Relaxed structures from a DFT study of S substituting for Si at the (103)[010] symmetric tilt grain boundary in C11b MoSi2

They can include metastable forms and reference structures, such as a clean host or a free molecule. Learned potentials proposed many of the starting structures, and made any amorphous part.

A periodic cell (Mo60SSi119), relaxed in r2SCAN with the first 15 atoms held:
180
Lattice="8.0044 6.1925 0 -8.0044 6.1925 0 0 0 24.2458" pbc="T T T"
Si -2.401 2.335 0
Si 0.8 2.334 0
Mo -4.002 4.344 0
Mo -0.8 4.344 0
Mo 2.401 4.343 0
Mo 5.603 4.344 0
Si -5.603 6.363 0
Si -2.401 6.364 0
Si 0.8 6.364 0
Si 4.002 6.364 0
Si 7.204 6.364 0
Si -4.002 8.527 0
Si -0.8 8.527 0
Si 2.401 8.527 0
Mo 0.8 10.536 0
Mo -0.803 1.862 2.02
Mo 2.398 1.863 2.02
Si -2.403 3.917 2.018
Si 0.799 3.917 2.018
Si 4.001 3.918 2.017
Si -7.204 5.998 2.016
Si -4.003 5.998 2.016
Si -0.801 5.997 2.016
Si 2.4 5.998 2.016
Si 5.603 5.999 2.016
Mo -2.404 8.055 2.019
Mo 0.797 8.055 2.02
Mo 3.999 8.055 2.02
Si -0.802 10.11 2.018
Si 2.4 10.11 2.018
Si 0.8 1.438 4.025
Si -4.002 3.524 4.049
Si -0.801 3.524 4.049
Si 2.4 3.524 4.048
Mo -5.603 5.581 4.034
Mo -2.402 5.58 4.036
Mo 0.799 5.581 4.034
Mo 4.002 5.581 4.036
Mo 7.204 5.581 4.036
Si -4.002 7.631 4.024
Si -0.803 7.631 4.024
Si 2.4 7.63 4.025
Si 5.603 7.631 4.025
Si -2.402 9.715 4.05
Si 0.801 9.716 4.048
Si -4.001 5.152 6.04
Si -0.801 5.152 6.04
Si 2.4 5.152 6.038
Si 5.603 5.153 6.036
Si 0.802 11.344 6.038
Si -0.797 1.044 6.066
Mo -2.401 3.096 6.06
Mo 0.801 3.098 6.056
Mo 4.002 3.097 6.056
Si -5.596 7.238 6.064
Si -2.401 7.236 6.07
Si 0.794 7.238 6.064
Si 4 7.236 6.065
Mo -0.799 9.29 6.056
Mo 2.401 9.29 6.056
Si -0.799 2.672 8.061
Si 2.401 2.671 8.059
Si 4.007 4.746 8.081
Si -5.595 4.757 8.082
Si -2.4 4.759 8.086
Si 0.795 4.757 8.082
Mo -7.196 6.806 8.069
Mo -3.999 6.809 8.082
Mo -0.802 6.808 8.082
Mo 2.395 6.806 8.069
Mo 5.604 6.805 8.08
Si -2.401 8.87 8.066
Si 0.802 8.863 8.059
Si 4.002 8.864 8.061
Si -0.803 10.938 8.082
Si 3.945 6.409 10.032
Si 7.263 6.409 10.032
Si -2.4 2.277 10.092
Si 0.81 2.282 10.098
Mo -3.998 4.329 10.097
Mo -0.798 4.329 10.098
Mo 2.404 4.331 10.09
Mo 5.606 4.345 10.087
Si -5.597 6.387 10.098
Si -2.401 6.391 10.102
Si 0.797 6.387 10.098
Si -3.997 8.477 10.098
Si -0.802 8.477 10.098
Si 2.395 8.474 10.099
Mo 0.804 10.523 10.092
Mo -0.813 1.806 12.123
Si -2.401 3.849 12.123
Si 3.951 3.847 12.123
Si 0.792 3.856 12.123
Si -7.21 6 12.123
Si -4 6.015 12.123
Si -0.801 6.014 12.123
Si 2.408 6 12.123
S 5.603 5.951 12.123
Mo -5.613 8.036 12.123
Mo 0.81 8.036 12.123
Mo 4.015 7.998 12.123
Mo -2.401 8.061 12.123
Si -0.749 10.039 12.123
Si 2.409 10.049 12.123
Si 0.807 2.282 14.147
Mo -4.003 4.329 14.148
Mo -0.803 4.329 14.149
Si -5.599 6.388 14.148
Si -2.402 6.391 14.144
Si 0.795 6.388 14.148
Si -3.999 8.477 14.147
Si -0.805 8.477 14.147
Si 2.393 8.474 14.147
Si -2.402 2.277 14.153
Mo 2.399 4.332 14.155
Mo 5.602 4.345 14.16
Si 3.943 6.409 14.214
Si 7.262 6.41 14.214
Mo 0.799 10.524 14.155
Si -0.8 2.672 16.185
Si 2.4 2.671 16.186
Si 4.005 4.746 16.164
Si -5.597 4.757 16.164
Si -2.402 4.759 16.159
Si 0.793 4.757 16.164
Mo -7.197 6.806 16.177
Mo -4 6.808 16.163
Mo -0.804 6.808 16.164
Mo 2.393 6.806 16.177
Mo 5.602 6.805 16.165
Si -2.402 8.87 16.18
Si 0.801 8.863 16.186
Si 4.001 8.864 16.185
Si -0.805 10.938 16.164
Si -0.798 1.044 18.18
Mo -2.402 3.096 18.186
Mo 0.801 3.098 18.19
Mo 4.001 3.097 18.189
Si -4.001 5.153 18.206
Si -0.801 5.153 18.206
Si 2.4 5.152 18.208
Si 5.603 5.153 18.21
Si -5.596 7.238 18.182
Si -2.401 7.236 18.175
Si 0.794 7.238 18.182
Si 3.999 7.236 18.18
Mo -0.8 9.29 18.189
Mo 2.401 9.29 18.19
Si 0.802 11.344 18.208
Si 0.802 1.438 20.221
Si -4.002 3.524 20.196
Si -0.8 3.524 20.196
Si 2.401 3.524 20.198
Mo -5.601 5.581 20.211
Mo -2.401 5.58 20.209
Mo 0.8 5.581 20.212
Mo 4.003 5.581 20.21
Mo 7.205 5.581 20.21
Si -4 7.631 20.222
Si -0.801 7.631 20.222
Si 2.401 7.631 20.221
Si 5.604 7.632 20.221
Si -2.401 9.715 20.196
Si 0.801 9.716 20.197
Mo -0.798 1.862 22.225
Mo 2.404 1.863 22.226
Si -2.4 3.918 22.228
Si 0.802 3.918 22.228
Si 4.003 3.918 22.228
Si -7.203 5.998 22.23
Si -4.001 5.998 22.23
Si -0.8 5.998 22.23
Si 2.401 5.998 22.23
Si 5.604 5.999 22.23
Mo -2.399 8.055 22.226
Mo 0.802 8.055 22.226
Mo 4.005 8.055 22.225
Si -0.799 10.111 22.228
Si 2.403 10.11 22.228

A periodic cell (Mo60SSi119), relaxed in r2SCAN with the first 15 atoms held:
180
Lattice="8.0044 6.1925 0 -8.0044 6.1925 0 0 0 24.2458" pbc="T T T"
Si -2.401 2.335 0
Si 0.8 2.334 0
Mo -4.002 4.344 0
Mo -0.8 4.344 0
Mo 2.401 4.343 0
Mo 5.603 4.344 0
Si -5.603 6.363 0
Si -2.401 6.364 0
Si 0.8 6.364 0
Si 4.002 6.364 0
Si 7.204 6.364 0
Si -4.002 8.527 0
Si -0.8 8.527 0
Si 2.401 8.527 0
Mo 0.8 10.536 0
Mo -0.803 1.862 2.018
Mo 2.397 1.862 2.017
Si -2.402 3.918 2.016
Si 0.798 3.918 2.016
Si 4 3.918 2.015
Si -7.205 5.998 2.014
Si -4.003 5.998 2.014
Si -0.801 5.997 2.014
Si 2.4 5.997 2.014
Si 5.602 5.998 2.014
Mo -2.405 8.055 2.016
Mo 0.797 8.055 2.016
Mo 3.999 8.055 2.017
Si -0.802 10.111 2.015
Si 2.4 10.111 2.015
Si 0.799 1.438 4.024
Si -4 3.524 4.044
Si -0.801 3.523 4.048
Si 2.397 3.524 4.044
Mo -5.603 5.581 4.031
Mo -2.403 5.581 4.031
Mo 0.799 5.581 4.031
Mo 3.999 5.581 4.031
Mo 7.203 5.582 4.031
Si -4.004 7.631 4.021
Si -0.802 7.63 4.02
Si 2.401 7.631 4.021
Si 5.602 7.631 4.024
Si -2.404 9.716 4.042
Si 0.802 9.716 4.042
Mo 3.995 3.099 6.045
Si -0.801 5.15 6.036
Si -4 5.155 6.036
Si 2.397 5.155 6.036
Si 5.601 5.154 6.031
Mo -0.801 9.291 6.039
Mo 2.407 9.292 6.045
Si 0.801 11.347 6.031
Si -0.801 1.044 6.068
Mo -2.401 3.098 6.055
Mo 0.799 3.098 6.056
Si -5.603 7.237 6.066
Si -2.402 7.234 6.062
Si 0.801 7.234 6.062
Si 4.001 7.237 6.066
Si -2.413 8.871 8.033
Si 0.811 8.871 8.033
Si -0.801 2.672 8.066
Si 2.399 2.673 8.062
Si -5.59 4.759 8.07
Si -2.401 4.757 8.088
Si 0.8 4.757 8.088
Si 3.989 4.758 8.07
Mo -7.201 6.808 8.072
Mo -4 6.812 8.077
Mo -0.8 6.798 8.065
Mo 2.4 6.812 8.077
Mo 5.6 6.808 8.071
Si 4.004 8.866 8.063
Si -0.8 10.946 8.051
Si -0.8 8.431 9.994
Mo -2.383 10.527 10.042
Mo 0.783 10.527 10.042
Si -2.405 2.281 10.103
Si 0.805 2.281 10.103
Mo -4.006 4.342 10.093
Mo -0.799 4.341 10.11
Mo 2.407 4.342 10.093
Si -5.61 6.385 10.095
Si -2.408 6.393 10.105
Si 0.807 6.393 10.105
Si 4.009 6.385 10.095
Si 7.204 6.392 10.085
Si -4.008 8.48 10.098
Si 2.409 8.48 10.098
S -0.8 10.007 11.91
Mo -0.8 1.838 12.12
Si -2.398 3.863 12.129
Si 0.798 3.863 12.129
Si 4.004 3.904 12.141
Si -7.181 6.022 12.135
Si -4.008 6.025 12.124
Si 2.408 6.026 12.124
Si 5.582 6.022 12.135
Si -0.8 6.053 12.132
Mo -5.592 8.049 12.123
Mo 3.993 8.049 12.123
Mo -2.374 8.117 12.116
Mo 0.774 8.118 12.116
Si 2.4 10.097 12.141
Mo -3.978 4.346 14.145
Mo 2.378 4.346 14.145
Si 7.205 6.342 14.141
Si -2.396 6.414 14.146
Si 0.796 6.414 14.147
Si -2.392 2.275 14.15
Si 0.791 2.275 14.15
Mo -0.8 4.346 14.152
Mo 5.559 4.343 14.227
Si -5.597 6.395 14.16
Si 3.997 6.395 14.16
Si -4.013 8.487 14.158
Si -0.8 8.514 14.21
Si 2.413 8.487 14.158
Mo 0.845 10.535 14.227
Mo 0.799 0.623 16.178
Si -0.8 2.673 16.181
Si 2.394 2.678 16.184
Si -5.603 4.753 16.164
Si -2.396 4.766 16.16
Si 0.796 4.766 16.16
Si 4.004 4.753 16.164
Mo -4.001 6.813 16.17
Mo -0.8 6.822 16.172
Mo 2.402 6.813 16.17
Mo 5.606 6.815 16.178
Si -2.41 8.877 16.206
Si 0.81 8.877 16.206
Si 4.011 8.87 16.184
Si -0.8 10.943 16.182
Si -0.799 1.045 18.177
Mo -2.399 3.104 18.194
Mo 0.8 3.104 18.194
Mo 3.994 3.102 18.203
Si -4 5.158 18.205
Si -0.799 5.158 18.207
Si 2.401 5.158 18.205
Si 5.603 5.155 18.21
Si -5.604 7.239 18.177
Si -2.401 7.241 18.183
Si 0.802 7.241 18.182
Si 4.005 7.239 18.177
Mo -0.799 9.294 18.214
Mo 2.412 9.295 18.203
Si 0.803 11.348 18.21
Si 0.801 1.44 20.221
Si -3.999 3.526 20.2
Si -0.799 3.526 20.198
Si 2.4 3.526 20.2
Mo -5.6 5.583 20.216
Mo -2.4 5.583 20.216
Mo 0.802 5.583 20.216
Mo 4.002 5.582 20.216
Mo 7.206 5.584 20.218
Si -4.003 7.633 20.223
Si -0.799 7.633 20.225
Si 2.405 7.632 20.223
Si 5.605 7.633 20.221
Si -2.402 9.718 20.202
Si 0.804 9.718 20.202
Mo -0.798 1.863 22.23
Mo 2.403 1.863 22.23
Si -2.399 3.919 22.228
Si 0.802 3.918 22.228
Si 4.003 3.918 22.229
Si -7.202 5.998 22.23
Si -4 5.998 22.23
Si -0.799 5.998 22.23
Si 2.402 5.998 22.23
Si 5.604 5.998 22.23
Mo -2.4 8.055 22.233
Mo 0.804 8.055 22.233
Mo 4.006 8.056 22.23
Si -0.799 10.111 22.229
Si 2.404 10.111 22.229

A periodic cell (Mo60SSi119), relaxed in r2SCAN with the first 15 atoms held:
180
Lattice="8.0044 6.1925 0 -8.0044 6.1925 0 0 0 24.2458" pbc="T T T"
Si -2.401 2.335 0
Si 0.8 2.334 0
Mo -4.002 4.344 0
Mo -0.8 4.344 0
Mo 2.401 4.343 0
Mo 5.603 4.344 0
Si -5.603 6.363 0
Si -2.401 6.364 0
Si 0.8 6.364 0
Si 4.002 6.364 0
Si 7.204 6.364 0
Si -4.002 8.527 0
Si -0.8 8.527 0
Si 2.401 8.527 0
Mo 0.8 10.536 0
Mo -0.813 1.861 2.021
Mo 2.39 1.862 2.022
Si -2.408 3.917 2.017
Si 0.794 3.916 2.017
Si 3.997 3.917 2.016
Si -7.208 5.997 2.017
Si -4.007 5.997 2.017
Si -0.806 5.997 2.017
Si 2.396 5.997 2.016
Si 5.599 5.997 2.016
Mo -2.413 8.054 2.022
Mo 0.79 8.053 2.021
Mo 3.991 8.054 2.022
Si -0.805 10.109 2.017
Si 2.397 10.11 2.017
Si 0.795 1.436 4.026
Si -0.812 3.524 4.045
Si 2.394 3.522 4.046
Mo -5.606 5.58 4.04
Mo -2.408 5.58 4.04
Mo 0.794 5.579 4.037
Mo 3.997 5.577 4.039
Mo 7.2 5.578 4.037
Si -4.007 7.63 4.025
Si -0.805 7.629 4.025
Si 2.396 7.629 4.026
Si 5.597 7.629 4.026
Si -2.404 9.714 4.046
Si 0.803 9.716 4.045
Si -4.007 3.522 4.051
Si -0.805 5.149 6.04
Si 2.395 5.15 6.035
Si 5.601 5.15 6.036
Si 0.797 11.341 6.04
Si -0.806 1.04 6.069
Mo -2.408 3.095 6.061
Mo 0.789 3.095 6.051
Mo 3.998 3.095 6.057
Si -4.006 5.156 6.052
Si -5.6 7.228 6.076
Si -2.412 7.228 6.076
Si 0.799 7.232 6.069
Si 3.998 7.235 6.07
Mo -0.797 9.288 6.052
Mo 2.4 9.287 6.061
Si 2.354 2.687 8.016
Si -2.361 8.88 8.016
Si -0.808 2.666 8.062
Si -5.599 4.756 8.086
Si -2.411 4.756 8.086
Si 0.797 4.751 8.085
Si 4 4.757 8.061
Mo -7.205 6.8 8.085
Mo -4.005 6.818 8.108
Mo -0.805 6.8 8.085
Mo 2.397 6.798 8.084
Mo 5.601 6.798 8.084
Si 0.801 8.859 8.062
Si 3.999 8.855 8.067
Si -0.802 10.944 8.085
Si -2.404 2.268 10.105
Si 0.784 2.264 10.095
Mo -4.004 4.33 10.099
Mo -0.789 4.32 10.097
Mo 2.418 4.302 10.072
Si -5.651 6.333 10.117
Si -2.358 6.333 10.118
Si 0.805 6.374 10.103
Si 4 6.376 10.104
Si 7.195 6.374 10.102
S -4.003 8.494 10.142
Si -0.786 8.456 10.095
Si 2.401 8.461 10.105
Mo -2.421 10.495 10.071
Mo 0.785 10.513 10.097
Mo -0.794 1.843 12.124
Si -2.397 3.853 12.127
Si 0.802 3.865 12.127
Si -7.213 6.012 12.133
Si -4.003 5.998 12.134
Si -0.792 6.012 12.133
Si 2.393 6.009 12.124
Si 5.611 6.009 12.124
Mo 0.793 8.036 12.123
Mo 4.002 8.033 12.123
Mo -5.576 8.053 12.089
Mo -2.429 8.052 12.089
Si 2.396 10.045 12.127
Si -0.803 10.058 12.126
Si 4.002 3.928 12.215
Si -2.401 2.277 14.149
Si 0.799 2.282 14.149
Mo -4 4.334 14.144
Si -5.604 6.395 14.144
Si -2.397 6.396 14.144
Si -0.798 8.475 14.149
Si 2.402 8.469 14.149
Mo -0.803 4.333 14.154
Mo 2.395 4.339 14.169
Si 0.802 6.389 14.154
Si 4.004 6.392 14.154
Si 7.205 6.389 14.154
Si -4.001 8.48 14.157
Mo -2.392 10.531 14.169
Mo 0.807 10.525 14.154
Si -0.799 2.672 16.184
Si 2.402 2.674 16.188
Si -5.6 4.756 16.157
Si -2.4 4.756 16.157
Si 0.797 4.76 16.168
Si 4.004 4.757 16.173
Mo -7.199 6.809 16.164
Mo -4 6.809 16.157
Mo -0.801 6.809 16.164
Mo 2.403 6.807 16.168
Mo 5.606 6.807 16.168
Si -2.397 8.867 16.188
Si 0.804 8.864 16.184
Si 4.005 8.864 16.183
Si -0.792 10.952 16.168
Si -0.797 1.045 18.176
Mo -2.399 3.099 18.188
Mo 0.802 3.099 18.19
Mo 4.005 3.099 18.191
Si -3.999 5.154 18.203
Si -0.799 5.154 18.206
Si 2.404 5.154 18.207
Si 5.607 5.154 18.207
Si -5.599 7.237 18.175
Si -2.399 7.237 18.175
Si 0.803 7.237 18.175
Si 4.006 7.237 18.176
Mo -0.796 9.291 18.19
Mo 2.405 9.291 18.188
Si 0.806 11.347 18.206
Si 0.805 1.44 20.22
Si -3.998 3.524 20.195
Si -0.797 3.524 20.196
Si 2.405 3.525 20.197
Mo -5.598 5.582 20.209
Mo -2.398 5.582 20.209
Mo 0.804 5.582 20.21
Mo 4.006 5.582 20.21
Mo 7.209 5.582 20.21
Si -3.998 7.632 20.22
Si -0.796 7.632 20.22
Si 2.405 7.632 20.219
Si 5.607 7.632 20.219
Si -2.397 9.717 20.197
Si 0.805 9.717 20.196
Mo -0.791 1.863 22.225
Si -2.397 3.918 22.227
Si 0.805 3.918 22.227
Si 4.007 3.918 22.228
Si -7.199 5.998 22.228
Si -3.998 5.999 22.229
Si -0.796 5.998 22.228
Si 2.405 5.999 22.229
Si 5.608 5.999 22.229
Mo -5.593 8.055 22.226
Mo -2.392 8.055 22.226
Mo 0.81 8.055 22.226
Mo 4.012 8.055 22.226
Si -0.795 10.111 22.227
Si 2.406 10.111 22.227

A periodic cell (Mo60SSi119), relaxed in r2SCAN with the first 15 atoms held:
180
Lattice="8.0044 6.1925 0 -8.0044 6.1925 0 0 0 24.2458" pbc="T T T"
Si -2.401 2.335 0
Si 0.8 2.334 0
Mo -4.002 4.344 0
Mo -0.8 4.344 0
Mo 2.401 4.343 0
Mo 5.603 4.344 0
Si -5.603 6.363 0
Si -2.401 6.364 0
Si 0.8 6.364 0
Si 4.002 6.364 0
Si 7.204 6.364 0
Si -4.002 8.527 0
Si -0.8 8.527 0
Si 2.401 8.527 0
Mo 0.8 10.536 0
Mo -0.809 1.863 2.019
Mo 2.393 1.864 2.02
Si -2.406 3.92 2.015
Si 0.796 3.92 2.015
Si 3.998 3.919 2.017
Si -7.209 6 2.014
Si -4.007 6 2.014
Si -0.804 6 2.014
Si 2.398 6 2.014
Si 5.599 5.998 2.016
Mo -2.41 8.056 2.022
Mo 0.79 8.057 2.021
Mo 3.991 8.056 2.019
Si -0.806 10.112 2.017
Si 2.396 10.112 2.015
Si 0.795 1.441 4.023
Si -4.008 3.525 4.045
Si -0.803 3.525 4.045
Si 2.397 3.527 4.046
Mo -5.607 5.584 4.035
Mo -2.406 5.585 4.036
Mo 0.796 5.584 4.035
Mo 3.998 5.581 4.038
Mo 7.2 5.581 4.038
Si -4.006 7.634 4.024
Si -0.805 7.634 4.024
Si 2.398 7.633 4.023
Si 5.599 7.63 4.021
Si 0.796 9.72 4.046
Si -2.406 9.72 4.05
Mo -2.405 3.093 6.045
Si -4.012 5.158 6.03
Si -0.798 5.158 6.03
Si 2.396 5.157 6.041
Si 5.599 5.159 6.042
Si 0.797 11.349 6.041
Si -0.802 1.045 6.069
Mo 0.801 3.102 6.052
Mo 3.997 3.099 6.06
Si -5.613 7.243 6.062
Si -2.405 7.24 6.065
Si 0.803 7.243 6.062
Si 3.997 7.238 6.069
Mo -0.803 9.291 6.06
Mo 2.394 9.295 6.052
Si -2.404 4.701 8.014
Si -0.794 2.67 8.06
Si 2.398 2.674 8.06
Si -5.604 4.756 8.082
Si 0.797 4.756 8.082
Si 3.994 4.768 8.092
Mo -7.198 6.812 8.079
Mo -3.981 6.815 8.096
Mo -0.827 6.815 8.096
Mo 2.39 6.812 8.079
Mo 5.601 6.812 8.085
Si -2.405 8.899 8.053
Si 0.798 8.867 8.06
Si 3.991 8.862 8.06
Si -0.797 10.961 8.092
S -2.404 6.386 9.992
Si -2.402 2.298 10.11
Si 0.791 2.294 10.105
Mo 2.393 4.346 10.095
Mo 5.6 4.334 10.106
Mo -4.001 4.362 10.059
Mo -0.805 4.363 10.059
Si -5.619 6.4 10.113
Si 0.812 6.401 10.112
Si 3.999 6.402 10.106
Si 7.203 6.402 10.106
Si -4.051 8.518 10.091
Si -0.755 8.518 10.092
Si 2.408 8.487 10.105
Mo 0.803 10.538 10.096
Mo -0.804 1.872 12.121
Si 0.791 3.872 12.131
Si 4.01 3.853 12.129
Si -7.201 6.025 12.131
Si 2.399 6.025 12.131
Si 5.603 6.038 12.129
Mo -5.6 8.04 12.119
Mo -2.401 8.016 12.093
Mo 0.798 8.04 12.119
Mo 4.006 8.065 12.121
Si -0.808 10.046 12.13
Si 2.411 10.064 12.131
Si -2.401 3.936 12.157
Si -3.986 5.965 12.164
Si -0.815 5.965 12.164
Si 0.808 2.281 14.149
Mo 2.415 4.332 14.147
Si 4.005 6.396 14.147
Si 7.205 6.396 14.147
Si -3.989 8.459 14.138
Si -0.81 8.459 14.138
Si 2.397 8.474 14.149
Mo -2.398 10.523 14.142
Mo 0.792 10.525 14.148
Si -2.4 2.289 14.152
Mo -4.007 4.325 14.198
Mo -0.791 4.325 14.198
Si -5.602 6.383 14.151
Si -2.4 6.359 14.16
Si 0.803 6.383 14.15
Si -0.796 2.667 16.193
Si 2.409 2.667 16.18
Si -5.608 4.751 16.169
Si -2.399 4.752 16.182
Si 0.81 4.751 16.169
Si 4.007 4.754 16.156
Mo -7.201 6.803 16.167
Mo -4 6.804 16.174
Mo -0.797 6.804 16.174
Mo 2.404 6.803 16.167
Mo 5.606 6.805 16.167
Si -2.398 8.858 16.178
Si 0.798 8.859 16.18
Si 4.003 8.86 16.193
Si -0.8 10.946 16.156
Si -0.796 1.04 18.176
Mo -2.398 3.094 18.199
Mo 0.809 3.094 18.195
Si -4.001 5.149 18.209
Si -0.795 5.149 18.209
Si 2.407 5.15 18.204
Si 5.607 5.151 18.203
Si -5.599 7.233 18.175
Si -2.398 7.232 18.176
Si 0.804 7.233 18.175
Si 4.005 7.232 18.176
Mo -3.997 9.288 18.189
Mo -0.799 9.288 18.189
Mo 2.4 9.287 18.195
Si 0.802 11.342 18.205
Si 0.805 1.436 20.22
Si -4 3.521 20.198
Si -0.795 3.521 20.198
Si 2.407 3.521 20.196
Mo -5.6 5.579 20.213
Mo -2.397 5.579 20.214
Mo 0.806 5.579 20.213
Mo 4.007 5.579 20.212
Mo 7.208 5.579 20.212
Si -3.998 7.628 20.219
Si -0.797 7.628 20.219
Si 2.405 7.629 20.22
Si 5.607 7.628 20.221
Si -2.397 9.714 20.195
Si 0.803 9.714 20.196
Mo -0.792 1.861 22.229
Si -2.397 3.916 22.227
Si 0.805 3.916 22.227
Si 4.007 3.916 22.227
Si -7.201 5.996 22.228
Si -3.998 5.996 22.229
Si -0.796 5.996 22.228
Si 2.406 5.996 22.229
Si 5.607 5.996 22.229
Mo -5.594 8.053 22.228
Mo -2.393 8.053 22.228
Mo 0.808 8.053 22.228
Mo 4.01 8.053 22.228
Si -0.797 10.108 22.227
Si 2.405 10.108 22.227

A slab (Mo60SSi119), relaxed in r2SCAN with the first 15 atoms held:
180
Lattice="8.0044 6.1925 0 -8.0044 6.1925 0 0 0 35.27" pbc="T T F"
Si -2.403 2.334 18.648
Si 0.799 2.334 18.648
Mo -4.004 4.343 18.646
Mo -0.802 4.343 18.646
Mo 2.4 4.343 18.646
Mo 5.601 4.343 18.646
Si -5.604 6.364 18.648
Si -2.403 6.364 18.648
Si 0.799 6.364 18.648
Si 4 6.364 18.648
Si 7.202 6.364 18.648
Si -4.004 8.526 18.648
Si -0.802 8.526 18.648
Si 2.4 8.526 18.648
Mo 0.799 10.535 18.646
Si -2.4 3.867 6.497
Si 0.802 3.867 6.496
Si 4.003 3.867 6.496
Si -0.799 10.059 6.496
Si 2.403 10.059 6.496
Mo -0.796 1.834 6.612
Si -7.203 6.068 6.578
Si -4.002 6.068 6.578
Si -0.8 6.068 6.578
Si 2.402 6.068 6.578
Si 5.604 6.068 6.578
Mo -5.599 8.027 6.612
Mo -2.397 8.027 6.612
Mo 0.805 8.027 6.612
Mo 4.007 8.027 6.612
Si -2.4 2.271 8.514
Si 0.802 2.271 8.514
Mo -4.003 4.355 8.529
Mo -0.801 4.355 8.529
Mo 2.401 4.355 8.529
Mo 5.603 4.355 8.529
Si -5.602 6.413 8.54
Si -2.4 6.413 8.54
Si 0.802 6.413 8.54
Si 4.003 6.413 8.54
Si 7.205 6.413 8.54
Si -4 8.463 8.514
Si -0.799 8.463 8.514
Si 2.403 8.463 8.514
Mo 0.8 10.548 8.529
Si -5.603 4.768 10.541
Si -2.401 4.768 10.541
Si 0.801 4.768 10.541
Si 4.003 4.768 10.541
Si -0.8 10.96 10.541
Mo 0.801 0.631 10.581
Si -0.8 2.689 10.563
Si 2.402 2.689 10.563
Mo -4.002 6.824 10.581
Mo -0.8 6.824 10.581
Mo 2.402 6.824 10.581
Mo 5.604 6.824 10.581
Si -2.401 8.881 10.563
Si 0.801 8.881 10.563
Si 4.003 8.881 10.564
Si -0.8 1.047 12.569
Mo -2.401 3.104 12.587
Mo 0.801 3.104 12.587
Mo 4.003 3.104 12.587
Si -4.002 5.161 12.593
Si -0.8 5.161 12.593
Si 2.401 5.16 12.593
Si 5.603 5.16 12.593
Si -5.603 7.24 12.569
Si -2.401 7.24 12.569
Si 0.801 7.24 12.569
Si 4.003 7.24 12.569
Mo -0.8 9.297 12.587
Mo 2.401 9.297 12.587
Si 0.801 11.353 12.593
Si 0.8 1.442 14.616
Si -4.002 3.527 14.59
Si -0.8 3.527 14.59
Si 2.402 3.527 14.59
Mo -5.603 5.584 14.612
Mo -2.401 5.584 14.612
Mo 0.801 5.584 14.612
Mo 4.002 5.584 14.612
Mo 7.204 5.584 14.612
Si -4.002 7.635 14.616
Si -0.801 7.635 14.616
Si 2.401 7.635 14.616
Si 5.603 7.635 14.616
Si -2.401 9.72 14.59
Si 0.801 9.72 14.59
Mo -0.8 1.863 16.63
Mo 2.402 1.863 16.629
Si -2.402 3.919 16.627
Si 0.8 3.919 16.627
Si 4.002 3.919 16.627
Si -7.204 5.997 16.628
Si -4.002 5.997 16.628
Si -0.8 5.997 16.628
Si 2.402 5.997 16.628
Si 5.603 5.997 16.628
Mo -2.4 8.056 16.629
Mo 0.802 8.055 16.63
Mo 4.003 8.056 16.627
Si -0.8 10.112 16.627
Si 2.401 10.112 16.627
Mo -0.803 1.862 20.661
Mo 2.398 1.863 20.66
Si -2.404 3.92 20.671
Si 0.798 3.919 20.67
Si 3.999 3.919 20.67
Si -7.207 5.996 20.67
Si -4.006 5.996 20.672
Si -0.804 5.996 20.671
Si 2.398 5.998 20.668
Si 5.6 5.998 20.667
Mo -2.407 8.055 20.66
Mo 0.794 8.055 20.661
Mo 3.998 8.055 20.657
Si -0.804 10.111 20.67
Si 2.398 10.113 20.671
Si 0.805 1.442 22.685
Si -4.006 3.527 22.711
Si -0.8 3.527 22.707
Si 2.4 3.525 22.706
Mo -5.608 5.583 22.681
Mo -2.404 5.583 22.681
Mo 0.8 5.586 22.677
Mo 3.999 5.588 22.68
Mo 7.198 5.585 22.677
Si -4.006 7.632 22.69
Si -0.811 7.634 22.685
Si 2.397 7.639 22.68
Si 5.6 7.639 22.68
Si -2.407 9.718 22.706
Si 0.794 9.719 22.707
Si -0.807 1.064 24.716
Mo -2.404 3.112 24.696
Mo 0.809 3.109 24.695
Mo 3.999 3.119 24.696
Si -4.006 5.18 24.724
Si -0.797 5.17 24.702
Si 2.404 5.167 24.704
Si 5.594 5.167 24.704
Si 0.8 7.256 24.716
Si 3.998 7.257 24.72
Mo -0.816 9.302 24.695
Mo 2.397 9.305 24.696
Si 0.79 11.362 24.702
Si -5.596 7.236 24.752
Si -2.415 7.236 24.752
Mo 0.77 0.627 26.703
Si 0.797 4.746 26.733
Mo -4.005 6.767 26.74
Mo -0.776 6.819 26.702
Mo 2.403 6.844 26.736
Mo 5.594 6.843 26.735
Si 3.999 8.931 26.73
Si -0.804 10.939 26.733
Si -0.767 2.677 26.754
Si 2.434 2.68 26.764
Si -5.653 4.757 26.77
Si -2.359 4.757 26.769
Si 3.999 4.76 26.757
Si -2.439 8.872 26.763
Si 0.759 8.87 26.754
Mo -4.005 4.435 28.639
Si -2.403 2.399 28.695
Mo -0.738 4.293 28.67
Mo 2.468 4.357 28.696
Mo 5.53 4.357 28.695
Si 4 6.511 28.723
Si 2.396 8.594 28.694
Mo 0.73 10.486 28.67
Si 0.941 2.268 28.794
Si 0.804 6.348 28.76
Si 7.19 6.349 28.759
Si -5.818 6.355 28.85
Si -0.944 8.459 28.797
Si -2.192 6.356 28.85
S 4.001 3.129 29.97
